Relaxed structures from a DFT study of the intrinsic stacking fault on (111) in a random fcc Cu0.25Pd0.75 alloy

They can include metastable forms and reference structures, such as a clean host or a free molecule. Learned potentials proposed many of the starting structures, and made any amorphous part.

The alloy (18 Cu and 54 Pd atoms), relaxed in r2SCAN:
72
Lattice="8.1465 -4.7034 0 0 9.4068 0 1.3578 0.7839 13.3331" pbc="T T T"
Pd 4.079 5.532 0.996
Pd 5.303 -1.506 1.117
Pd 1.35 0.765 1.132
Cu 4.046 0.791 1.121
Pd 6.768 0.791 1.111
Pd 2.716 3.136 1.085
Pd 8.185 3.133 1.111
Pd 5.439 3.183 1.065
Pd 1.409 5.499 1.139
Cu 6.771 5.495 1.112
Cu 2.728 7.844 1.143
Pd 8.094 -1.621 1.152
Cu 8.141 -3.156 3.316
Cu 4.07 -0.786 3.324
Pd 2.698 1.531 3.311
Pd 5.388 1.552 3.303
Pd 4.029 3.976 3.321
Pd 6.808 3.964 3.285
Cu 2.742 6.283 3.314
Pd 5.422 6.307 3.276
Pd 1.452 8.55 3.331
Pd 6.792 -0.783 3.361
Pd 8.192 1.564 3.391
Pd 1.357 3.938 3.374
Pd 6.774 -2.339 5.535
Pd 1.332 2.391 5.526
Cu 2.678 4.734 5.528
Pd 5.389 4.7 5.541
Pd 8.167 4.693 5.51
Cu 1.378 7.026 5.534
Pd 3.986 7.026 5.513
Pd 2.725 -0.043 5.576
Pd 5.419 -0.025 5.58
Cu 8.168 0.021 5.559
Pd 6.833 2.32 5.554
Pd 4.044 2.35 5.559
Cu 5.399 -1.565 7.749
Pd 8.122 -1.541 7.735
Pd 1.384 5.535 7.676
Cu 2.752 7.843 7.738
Cu 4.082 0.747 7.762
Pd 1.414 0.776 7.763
Pd 6.768 0.757 7.779
Pd 5.413 3.118 7.785
Pd 8.198 3.121 7.757
Pd 2.74 3.171 7.767
Pd 4.094 5.549 7.792
Pd 6.768 5.528 7.783
Pd 4.109 -0.832 9.903
Pd 8.135 -3.156 10.016
Pd 6.764 -0.832 9.988
Pd 2.768 1.581 9.979
Pd 5.436 1.583 9.987
Cu 8.15 1.556 9.962
Pd 1.341 3.941 9.975
Pd 6.754 3.945 9.998
Cu 4.089 3.954 9.997
Pd 2.765 6.23 9.99
Cu 5.429 6.249 10.038
Pd 1.393 8.565 9.965
Cu 5.425 -1.614 12.176
Pd 1.316 0.784 12.247
Pd 6.787 0.786 12.203
Pd 2.717 3.17 12.197
Pd 5.403 3.185 12.206
Pd 8.14 3.155 12.177
Pd 1.378 5.496 12.204
Cu 4.119 5.495 12.165
Cu 6.736 5.508 12.187
Pd 2.817 7.807 12.241
Pd 8.057 -1.619 12.276
Pd 4.119 0.73 12.284

The alloy (18 Cu and 54 Pd atoms), relaxed in r2SCAN:
72
Lattice="8.1461 -4.7031 0 0 9.4062 0 -1.3577 0.7839 13.3325" pbc="T T T"
Pd 6.818 -0.766 1.101
Pd 0.007 1.58 1.12
Pd 2.737 1.571 1.132
Pd 5.441 1.66 1.075
Cu 6.789 3.923 1.125
Cu 1.349 3.955 1.121
Pd 5.413 6.221 1.14
Pd 0.024 6.272 1.06
Pd 1.364 8.6 1.117
Pd 4.052 -0.818 1.16
Pd 3.984 3.932 1.182
Cu 2.694 6.252 1.153
Pd 0.005 0.005 3.328
Cu 2.727 0.01 3.347
Cu 4.072 2.335 3.347
Pd 1.436 2.386 3.312
Pd 6.783 2.36 3.334
Pd 0.06 4.714 3.314
Cu 2.713 4.724 3.326
Pd 1.421 7.079 3.338
Pd 6.758 -2.34 3.373
Pd 5.396 0.027 3.351
Pd 5.349 4.654 3.376
Pd 4.046 7.039 3.432
Cu 2.756 -1.565 5.546
Pd 1.417 0.75 5.528
Pd 4.085 0.757 5.533
Pd 2.768 3.2 5.505
Pd 1.412 5.519 5.537
Cu 5.405 -1.597 5.567
Pd 6.783 0.757 5.609
Pd -0.011 3.114 5.557
Pd 5.439 3.119 5.613
Cu 4.08 5.518 5.563
Pd 6.756 5.459 5.58
Pd 0.02 7.811 5.608
Pd 4.091 -0.781 7.726
Pd 2.713 6.269 7.72
Pd 6.772 -0.758 7.772
Pd 0.026 1.535 7.794
Pd 2.771 1.601 7.79
Cu 5.481 1.596 7.812
Pd 1.342 3.939 7.794
Pd 4.147 3.929 7.801
Cu 6.791 3.852 7.815
Pd 5.458 6.229 7.76
Cu -0.055 6.288 7.799
Pd 1.349 8.586 7.752
Pd 6.813 -2.355 9.995
Pd 2.696 0.028 9.986
Pd 5.441 0.071 9.989
Cu 1.364 2.362 10.008
Pd 4.135 2.415 10.042
Cu 6.761 2.371 9.961
Pd 2.705 4.656 10.028
Cu 5.449 4.677 10.004
Pd -0.037 4.754 10.012
Pd 1.311 7.031 9.96
Pd 4.085 7.006 9.985
Pd -0.08 9.364 9.959
Pd 5.423 -1.541 12.212
Pd 1.34 0.83 12.186
Cu 6.761 0.807 12.207
Pd 4.083 0.855 12.227
Cu 2.697 3.13 12.213
Cu 5.44 3.12 12.205
Pd 0.011 3.181 12.227
Pd 4.075 5.36 12.249
Pd 6.739 5.442 12.219
Pd -0.073 7.786 12.174
Pd 2.686 7.824 12.246
Pd 1.32 5.484 12.291

The alloy (18 Cu and 54 Pd atoms), relaxed in r2SCAN:
72
Lattice="8.1461 -4.7031 0 0 9.4062 0 0 -1.5677 13.3314" pbc="T T T"
Pd 6.748 -3.934 1.112
Pd 2.69 -1.604 1.113
Pd 1.352 0.763 1.102
Pd 4.063 0.84 1.126
Pd 6.82 0.834 1.067
Cu 2.742 3.143 1.117
Cu 8.111 3.13 1.104
Pd 0.025 3.152 1.083
Pd 5.373 3.166 1.095
Pd 1.382 5.462 1.096
Cu 4.079 5.488 1.129
Pd 5.391 -1.565 1.174
Pd 8.123 -4.708 3.337
Cu 4.075 -2.346 3.334
Pd 2.81 -0.004 3.341
Cu 5.43 0.01 3.331
Pd 6.681 2.34 3.35
Pd 1.426 2.367 3.31
Cu 4.077 2.379 3.325
Pd 2.762 4.739 3.3
Pd 1.341 7.069 3.323
Pd 6.767 -2.338 3.364
Pd 8.112 0.004 3.365
Pd 5.393 4.733 3.416
Pd 2.763 -1.609 5.539
Pd 5.434 -1.588 5.527
Pd 4.124 0.855 5.517
Pd 2.771 3.174 5.533
Cu 4.106 5.49 5.543
Cu 6.764 -3.949 5.564
Pd 8.141 -1.586 5.621
Pd 1.34 0.765 5.56
Pd 6.792 0.779 5.621
Pd 8.104 3.11 5.577
Cu 5.434 3.179 5.554
Pd 1.373 5.46 5.617
Pd 5.448 -3.129 7.717
Pd 4.065 3.919 7.721
Pd 8.127 -3.113 7.773
Pd 1.383 -0.821 7.798
Cu 6.836 -0.754 7.812
Pd 4.128 -0.749 7.79
Pd 2.698 1.588 7.795
Pd 5.501 1.582 7.805
Cu 1.305 3.933 7.808
Pd 6.811 3.879 7.757
Cu 0.002 6.206 7.823
Pd 2.705 6.231 7.76
Pd 4.062 -2.323 9.983
Pd 6.804 -2.284 9.992
Pd 0.03 -0.008 9.996
Cu 2.73 0.003 10.006
Cu 8.117 0.015 9.965
Pd 5.497 0.059 10.047
Pd 4.065 2.302 10.023
Cu 6.812 2.322 10.001
Pd 1.328 2.396 10.017
Pd 2.666 4.684 9.977
Pd 5.448 4.67 9.973
Pd 1.28 7.005 9.976
Pd 6.805 -3.893 12.212
Pd 2.714 -1.552 12.176
Cu 8.13 -1.554 12.191
Pd 5.453 -1.51 12.23
Pd 1.419 0.795 12.217
Cu 4.077 0.766 12.221
Cu 6.772 0.782 12.213
Pd 5.434 3.063 12.193
Pd 8.105 3.081 12.218
Pd 1.229 5.42 12.201
Pd 4.058 5.463 12.235
Pd 2.734 3.095 12.279

The alloy (18 Cu and 54 Pd atoms), relaxed in r2SCAN:
72
Lattice="8.1461 -4.7031 0 0 9.4062 0 1.3577 0.7839 13.3311" pbc="T T T"
Pd 5.39 -1.582 1.14
Pd 8.153 -1.53 1.098
Pd 1.349 0.809 1.107
Pd 4.07 0.8 1.109
Pd 6.808 0.856 1.058
Pd 5.359 3.144 1.116
Cu 8.12 3.147 1.079
Cu 2.735 3.151 1.12
Pd 1.376 5.481 1.078
Cu 4.067 5.454 1.127
Pd 6.757 5.468 1.113
Pd 2.686 7.82 1.1
Cu 4.081 -0.792 3.332
Pd 2.798 1.586 3.301
Cu 5.431 1.576 3.305
Pd 8.136 1.587 3.3
Pd 1.38 3.91 3.323
Cu 4.073 3.905 3.299
Pd 6.765 3.897 3.321
Pd 2.766 6.24 3.304
Pd 1.386 8.624 3.315
Pd 8.127 -3.115 3.395
Pd 6.711 -0.745 3.372
Pd 5.413 6.251 3.368
Cu 5.477 -1.603 5.54
Pd 4.145 0.727 5.488
Pd 2.692 3.119 5.542
Pd 5.424 3.165 5.518
Cu 8.108 -1.585 5.552
Pd 1.347 0.784 5.58
Pd 6.819 0.783 5.561
Pd 8.155 3.171 5.618
Pd 1.338 5.493 5.604
Pd 4.082 5.49 5.559
Cu 6.789 5.52 5.564
Pd 2.757 7.825 5.572
Pd 4.062 -0.821 7.742
Pd 6.804 -0.778 7.722
Pd 5.423 6.265 7.727
Pd 8.174 -3.174 7.761
Pd 2.753 1.539 7.79
Pd 5.481 1.602 7.806
Cu 8.196 1.612 7.819
Pd 4.054 3.933 7.814
Pd 6.857 3.932 7.816
Pd 1.34 3.955 7.765
Cu 2.657 6.297 7.803
Cu 1.366 8.563 7.815
Pd 6.809 -2.386 9.979
Pd 2.641 -0.043 9.964
Pd 5.416 0.025 9.985
Pd 8.16 0.07 9.991
Pd 1.392 2.351 9.992
Cu 4.087 2.359 10.018
Pd 5.423 4.656 10.037
Cu 8.173 4.677 10.002
Pd 2.68 4.758 10.019
Pd 4.025 7.038 9.968
Cu 1.326 7.076 9.963
Pd 6.85 2.413 10.06
Pd 5.412 -1.599 12.232
Pd 8.166 -1.544 12.217
Pd 1.321 0.738 12.217
Pd 4.063 0.802 12.178
Pd 6.81 0.831 12.228
Cu 5.431 3.116 12.236
Cu 8.132 3.138 12.211
Pd 2.768 3.16 12.223
Pd 6.794 5.407 12.21
Cu 1.338 5.507 12.195
Pd 2.589 7.778 12.187
Pd 4.09 5.447 12.281

The alloy (18 Cu and 54 Pd atoms), relaxed in r2SCAN:
72
Lattice="8.1461 -4.7031 0 0 9.4062 0 -1.3577 0.7839 13.335" pbc="T T T"
Pd 6.81 0.855 1.047
Pd 1.349 0.817 1.093
Pd 4.071 0.796 1.11
Pd 5.359 3.134 1.113
Pd 0.019 3.182 1.081
Cu 2.744 3.15 1.103
Pd 1.387 5.494 1.079
Pd 6.746 5.463 1.134
Pd 2.681 7.832 1.106
Cu -0.041 7.855 1.08
Pd 5.387 -1.59 1.155
Cu 4.069 5.456 1.15
Cu 4.062 -0.774 3.327
Pd 6.749 -0.758 3.319
Cu 5.424 1.547 3.309
Pd -0.034 1.584 3.349
Pd 2.787 1.593 3.287
Pd 1.433 3.928 3.286
Cu 4.079 3.921 3.289
Pd 6.691 3.859 3.347
Pd -0.021 6.285 3.292
Pd 2.778 6.298 3.317
Pd 1.324 8.629 3.288
Pd 5.398 6.254 3.432
Pd 2.716 -0.044 5.505
Pd 5.404 -0.046 5.501
Pd 1.35 2.343 5.54
Pd 4.13 2.37 5.496
Pd 0.011 4.673 5.549
Pd 2.83 4.718 5.515
Cu 4.101 -2.353 5.552
Cu 6.759 -2.348 5.552
Pd 6.773 2.336 5.645
Cu 5.439 4.709 5.551
Pd 1.37 7.031 5.554
Pd -0.104 9.419 5.571
Pd 5.482 6.23 7.692
Pd 4.087 -0.777 7.753
Pd 6.794 -0.721 7.754
Pd 0.018 1.585 7.783
Pd 2.775 1.582 7.798
Cu 5.479 1.582 7.807
Pd 1.384 3.948 7.8
Pd 4.198 3.891 7.785
Cu 6.791 3.866 7.809
Cu -0.037 6.295 7.804
Pd 2.718 6.264 7.766
Pd 1.296 8.602 7.766
Pd 6.81 -2.347 9.982
Pd 2.701 0.022 9.998
Pd 5.454 0.068 10.001
Cu 1.376 2.357 10.011
Cu 6.762 2.373 9.957
Pd 2.723 4.647 10.044
Cu 5.451 4.685 9.994
Pd -0.019 4.751 10.013
Pd 1.317 7.039 9.99
Pd 4.104 7.013 10.003
Pd -0.086 9.373 9.97
Pd 4.143 2.408 10.055
Pd 5.454 -1.543 12.227
Pd 1.347 0.801 12.178
Pd 4.096 0.831 12.23
Cu 6.776 0.809 12.189
Cu 2.717 3.112 12.232
Cu 5.417 3.138 12.206
Pd 0.056 3.158 12.211
Pd 4.077 5.409 12.228
Pd 6.746 5.447 12.218
Pd -0.128 7.785 12.191
Pd 1.375 5.45 12.284
Pd 2.696 7.81 12.257

The alloy (18 Cu and 54 Pd atoms), relaxed in r2SCAN:
72
Lattice="8.1461 -4.7031 0 0 9.4062 0 0 -1.5677 13.3315" pbc="T T T"
Pd 6.744 -3.942 1.123
Pd 2.681 -1.573 1.108
Pd 1.342 0.812 1.089
Pd 4.063 0.8 1.107
Pd 6.81 0.86 1.063
Pd 5.354 3.135 1.111
Pd 0.019 3.183 1.088
Cu 2.739 3.151 1.109
Cu 8.107 3.152 1.091
Pd 1.385 5.498 1.096
Pd 5.387 -1.583 1.156
Cu 4.069 5.46 1.151
Pd 8.111 -3.121 3.348
Pd 1.348 -0.774 3.3
Cu 4.078 -0.767 3.33
Pd 6.756 -0.758 3.333
Pd 2.778 1.596 3.286
Cu 5.423 1.553 3.298
Pd 8.143 1.58 3.311
Pd 1.427 3.929 3.301
Cu 4.077 3.935 3.286
Pd 6.698 3.873 3.334
Pd 2.786 6.306 3.327
Pd 5.403 -3.145 3.426
Pd 8.11 -4.727 5.549
Cu 4.118 -2.336 5.54
Pd 2.767 -0.032 5.509
Pd 5.441 -0.016 5.505
Pd 1.345 2.334 5.539
Pd 4.131 2.412 5.459
Pd 2.785 4.739 5.511
Cu 5.44 4.728 5.542
Cu 6.771 -2.364 5.55
Pd 8.145 -0.022 5.593
Pd 6.799 2.331 5.572
Pd 1.383 7.032 5.589
Pd 6.801 -3.924 7.716
Pd 5.469 -1.542 7.714
Pd 2.719 3.16 7.745
Pd 4.077 5.504 7.71
Pd 2.7 -1.589 7.768
Pd 1.369 0.74 7.792
Pd 4.121 0.787 7.77
Cu 6.856 0.811 7.819
Pd 5.51 3.105 7.78
Cu 8.144 3.078 7.767
Pd 0.008 3.204 7.799
Cu 1.327 5.494 7.769
Pd 1.274 7.012 9.927
Pd 4.078 -2.309 9.981
Pd 6.812 -2.321 10.019
Pd 0.003 -0.059 9.967
Cu 2.728 -0.004 9.999
Cu 8.116 0.023 9.988
Pd 5.493 0.066 10.027
Pd 4.039 2.312 10.033
Cu 6.796 2.322 9.98
Pd 1.336 2.367 10.039
Pd 2.661 4.714 9.972
Pd 5.433 4.667 10
Pd 6.806 -3.905 12.232
Pd 2.701 -1.558 12.166
Pd 5.453 -1.514 12.235
Cu 8.128 -1.549 12.205
Pd 1.406 0.794 12.211
Cu 4.068 0.759 12.221
Cu 6.767 0.78 12.204
Pd 5.428 3.048 12.219
Pd 8.1 3.073 12.211
Pd 1.227 5.429 12.198
Pd 2.727 3.097 12.3
Pd 4.047 5.456 12.253

The alloy (18 Cu and 54 Pd atoms), relaxed in r2SCAN:
72
Lattice="8.1461 -4.7031 0 0 9.4062 0 1.3577 0.7839 13.3335" pbc="T T T"
Pd 5.39 -1.571 1.147
Pd 8.166 -1.521 1.088
Pd 1.355 0.816 1.103
Pd 4.085 0.809 1.103
Pd 6.818 0.866 1.057
Pd 5.363 3.146 1.11
Cu 2.749 3.154 1.106
Cu 8.108 3.16 1.107
Pd 1.394 5.491 1.106
Cu 4.071 5.465 1.143
Pd 6.745 5.471 1.13
Pd 2.689 7.841 1.12
Cu 4.078 -0.766 3.327
Pd 6.756 -0.759 3.325
Pd 2.787 1.592 3.291
Cu 5.426 1.556 3.298
Pd 8.145 1.578 3.317
Pd 1.43 3.919 3.301
Cu 4.078 3.936 3.289
Pd 6.698 3.875 3.342
Pd 2.784 6.302 3.331
Pd 1.348 8.632 3.312
Pd 8.113 -3.123 3.352
Pd 5.401 6.264 3.415
Cu 6.76 -2.381 5.548
Pd 2.769 -0.042 5.518
Pd 5.441 -0.024 5.5
Pd 1.346 2.32 5.543
Pd 4.124 2.412 5.469
Pd 2.768 4.729 5.519
Cu 5.43 4.738 5.538
Cu 4.106 7.058 5.534
Pd 8.142 -0.029 5.584
Pd 6.795 2.331 5.573
Pd 8.105 4.671 5.565
Pd 1.371 7.023 5.597
Pd 5.435 -1.562 7.696
Pd 8.127 -1.548 7.741
Pd 5.506 3.148 7.748
Pd 6.803 5.449 7.741
Pd 4.059 5.486 7.704
Pd 1.372 0.737 7.789
Pd 4.12 0.81 7.758
Cu 6.844 0.808 7.773
Pd 2.708 3.145 7.777
Cu 8.141 3.065 7.804
Cu 1.307 5.495 7.788
Pd 2.685 7.789 7.751
Pd 6.778 -0.729 9.949
Cu 8.138 1.58 9.949
Pd 8.163 -3.129 9.987
Pd 4.007 -0.763 9.98
Cu 2.709 1.567 9.985
Pd 5.498 1.617 9.971
Pd 4.122 3.886 10.002
Cu 6.8 3.892 9.998
Pd 1.34 3.951 9.989
Pd 2.661 6.241 9.993
Pd 5.435 6.25 9.965
Pd 1.247 8.565 9.992
Pd 5.414 -1.593 12.244
Pd 8.153 -1.551 12.225
Pd 1.352 0.754 12.225
Pd 4.096 0.818 12.178
Pd 6.858 0.85 12.181
Cu 5.458 3.127 12.214
Cu 8.113 3.129 12.191
Pd 2.749 3.15 12.21
Pd 6.777 5.397 12.201
Cu 1.344 5.506 12.196
Pd 2.608 7.804 12.246
Pd 4.075 5.448 12.278
